Relaxed point defects in Sc2Al2C3 (R-3m)

Each is one defect in a periodic cell, named by the atoms that it adds and removes. Nearby atoms may have rearranged, and its site needn't be the most stable one. Unless it was free, the lattice is the bulk crystal's, which may come from another functional.

One Al vacancy (Al17C27Sc18), relaxed in r2SCAN:
62
Lattice="-1.6879 4.8727 -8.548 -3.3759 3.8981 8.548 16.8794 -13.6435 8.548" pbc="T T T"
Al 3.372 -0.009 -3.405
C 5.058 -1.001 -2.97
C -0.025 1.971 -2.97
C -1.688 4.873 -2.699
Sc 6.732 -1.96 -1.262
Sc 1.685 0.973 -1.213
Sc -0.032 3.901 -1.241
C 5.071 -2.919 0.032
C 8.44 -2.927 -0.017
C 3.378 0.005 0.006
C -1.686 2.917 0.033
C -3.381 5.852 0.033
Sc 6.749 -3.893 1.237
Sc 5.066 -0.979 1.237
Sc 11.831 -6.829 1.271
Sc -1.685 4.874 1.261
Sc 1.611 -0.935 1.358
Sc -0.004 1.862 1.358
C 13.424 -7.751 2.867
C 8.443 -4.872 2.941
C 1.772 1.023 2.872
C 3.375 -1.949 2.957
C 6.754 -1.948 2.951
C 0 3.898 2.957
Al 10.13 -5.846 3.414
Al 5.067 -2.922 3.412
Al 8.45 -2.927 3.406
Al 3.38 0.011 3.41
Al -1.699 2.917 3.409
Al 1.699 2.922 3.41
Al -3.387 5.841 3.409
Al 15.192 -10.561 4.989
Al 13.642 -7.875 4.989
Al 1.552 0.896 4.995
Al 10.132 -7.801 5.144
Al 8.438 -4.867 5.144
Al 3.366 -1.948 5.143
Al 6.761 -1.944 5.143
C 11.847 -8.763 5.577
C 10.129 -5.847 5.587
C 5.066 -2.922 5.603
C 8.462 -2.9 5.577
C 3.35 0.008 5.578
C -1.681 2.891 5.578
Sc 13.543 -9.723 7.288
Sc 11.847 -6.833 7.292
Sc 6.745 -3.908 7.306
Sc 10.133 -3.865 7.292
Sc 5.052 -0.975 7.306
Sc -0.014 1.919 7.307
C 8.437 -4.871 8.531
C 6.75 -1.95 8.545
C -3.374 3.899 8.541
C 3.381 -1.949 8.554
Sc 11.817 -8.754 9.819
Sc 5.051 -2.931 9.831
Sc 10.2 -5.805 9.878
C 11.815 -6.913 11.415
C 13.503 -9.746 11.492
C 6.754 -3.895 11.489
Al 8.442 -4.862 11.954
Al 13.511 -9.741 13.694
